Relaxed point defects in MgZr7Al6 (P-6m2)

Each is one defect in a periodic cell, named by the atoms that it adds and removes. Nearby atoms may have rearranged, and its site needn't be the most stable one. Unless it was free, the lattice is the bulk crystal's, which may come from another functional.

One Mg vacancy (Al24Mg3Zr28), relaxed in r2SCAN:
55
Lattice="0 0 10.7456 10.8585 0 0 -5.4292 9.4037 0" pbc="T T T"
Zr 2.644 1.608 0
Zr 8.215 1.608 0
Mg 5.429 3.119 0
Zr 0 6.187 0
Zr 5.429 6.269 0
Mg -2.701 7.844 0
Mg 2.701 7.844 0
Zr 5.429 0 1.272
Zr 2.745 4.719 1.286
Zr 8.113 4.719 1.286
Zr 5.429 9.369 1.286
Al 2.714 0.018 2.695
Al 8.144 0.018 2.695
Al 1.362 2.348 2.691
Al 4.056 2.342 2.695
Al 6.802 2.342 2.695
Al 9.497 2.348 2.691
Al 0 4.707 2.691
Al 5.429 4.717 2.698
Al -1.342 7.044 2.695
Al 1.342 7.044 2.695
Al 4.085 7.045 2.698
Al 6.774 7.045 2.698
Zr 0 0.008 4.044
Zr 5.429 0 4.043
Zr -2.708 4.698 4.044
Zr 2.708 4.698 4.044
Zr 2.712 1.569 5.373
Zr 8.147 1.569 5.373
Zr 0 3.135 5.373
Zr 5.429 3.136 5.373
Zr 0 6.266 5.373
Zr 5.429 6.269 5.373
Zr -2.716 7.836 5.373
Zr 2.716 7.836 5.373
Zr 0 0.008 6.701
Zr 5.429 0 6.703
Zr -2.708 4.698 6.701
Zr 2.708 4.698 6.701
Al 5.429 4.717 8.047
Al 4.085 7.045 8.047
Al 6.774 7.045 8.047
Al 2.714 0.018 8.051
Al 8.144 0.018 8.051
Al 1.362 2.348 8.055
Al 4.056 2.342 8.051
Al 6.802 2.342 8.051
Al 9.497 2.348 8.055
Al 0 4.707 8.055
Al -1.342 7.044 8.051
Al 1.342 7.044 8.051
Zr 5.429 0 9.473
Zr 2.745 4.719 9.459
Zr 8.113 4.719 9.459
Zr 5.429 9.369 9.459

One Zr vacancy (Al24Mg4Zr27, net moment 3.2 μB), relaxed in r2SCAN:
55
Lattice="0 0 10.7456 10.8585 0 0 -5.4292 9.4037 0" pbc="T T T"
Zr 2.723 1.572 0.01
Zr 8.136 1.572 0.01
Mg 0 3.197 0.004
Zr 5.429 6.26 0.01
Mg -2.66 7.805 0.004
Mg 2.66 7.805 0.004
Zr 5.429 0 1.283
Zr -2.715 4.702 1.283
Zr 2.715 4.702 1.283
Al 2.738 0.015 2.693
Al 8.121 0.015 2.693
Al 4.062 2.345 2.691
Al 6.797 2.345 2.691
Al 1.382 2.363 2.693
Al 9.476 2.363 2.693
Al 0 4.722 2.685
Al 5.429 4.714 2.691
Al -1.34 7.043 2.685
Al 1.34 7.043 2.685
Al 4.074 7.025 2.693
Al 6.785 7.025 2.693
Zr 0 0 3.748
Zr 5.429 0.002 4.066
Zr 2.716 4.701 4.066
Zr 8.142 4.701 4.066
Zr 0 3.104 5.342
Zr -2.741 7.852 5.342
Zr 2.741 7.852 5.342
Zr 2.7 1.559 5.357
Zr 8.159 1.559 5.357
Zr 5.429 3.135 5.377
Zr 0 6.269 5.36
Zr 5.429 6.286 5.357
Zr 0 0 6.671
Zr 5.429 0.003 6.693
Zr 2.717 4.701 6.693
Zr 8.142 4.701 6.693
Al 0 4.715 8.028
Al -1.346 7.046 8.028
Al 1.346 7.046 8.028
Al 2.685 0.013 8.058
Al 8.173 0.013 8.058
Al 1.354 2.319 8.058
Al 4.048 2.337 8.052
Al 6.81 2.337 8.052
Al 9.505 2.319 8.058
Al 5.429 4.729 8.052
Al 4.098 7.072 8.058
Al 6.761 7.072 8.058
Zr 5.429 0.002 9.449
Zr 2.716 4.701 9.449
Zr 8.142 4.701 9.449
Zr 0 0 9.717
Mg 5.429 3.135 10.74
Zr 0 6.269 10.733

One Al vacancy (Al23Mg4Zr28), relaxed in r2SCAN:
55
Lattice="0 0 10.7456 10.8585 0 0 -5.4292 9.4037 0" pbc="T T T"
Zr 2.722 1.563 0.011
Zr 8.164 1.568 0.01
Mg 5.434 3.137 0.006
Zr 0.009 6.252 0.01
Mg -2.714 7.831 0.006
Mg 2.718 7.835 0.001
Zr 5.412 0.01 1.28
Zr -2.697 4.692 1.283
Zr 2.741 4.746 1.3
Zr 5.404 9.359 1.3
Al 8.119 0.019 2.697
Al 2.666 0.05 2.686
Al -1.334 2.32 2.684
Al 6.798 2.344 2.703
Al 4.004 2.367 2.686
Al 0.038 4.697 2.684
Al 5.448 4.718 2.703
Al -1.345 7.047 2.703
Al 4.085 7.045 2.686
Al 6.782 7.029 2.703
Al 1.329 7.065 2.697
Zr 5.406 0.014 4.043
Zr -2.684 4.684 4.047
Zr 2.744 4.76 4.051
Zr 5.393 9.349 4.051
Zr 2.714 1.568 5.364
Zr 8.155 1.567 5.369
Zr -0.018 3.145 5.414
Zr 5.412 3.128 5.365
Zr 0.006 6.26 5.369
Zr 5.429 6.269 5.37
Zr 2.712 7.838 5.373
Zr -2.717 7.855 5.365
Zr 5.42 0.005 6.698
Zr -2.712 4.7 6.691
Zr 2.715 4.704 6.687
Zr 5.427 9.403 6.687
Al 8.147 0.016 8.05
Al 1.37 2.343 8.028
Al 6.801 2.342 8.044
Al 9.49 2.344 8.046
Al 0 4.715 8.046
Al 5.427 4.717 8.043
Al -1.343 7.045 8.044
Al 1.346 7.042 8.05
Al 4.087 7.044 8.039
Al 6.772 7.047 8.043
Al 2.71 0.02 8.052
Al 4.052 2.345 8.052
Zr 0.005 0 9.477
Zr 5.429 0 9.466
Zr 2.717 4.697 9.477
Zr 8.142 4.703 9.465
Mg -0.008 3.139 10.721
Zr 5.426 6.271 10.744
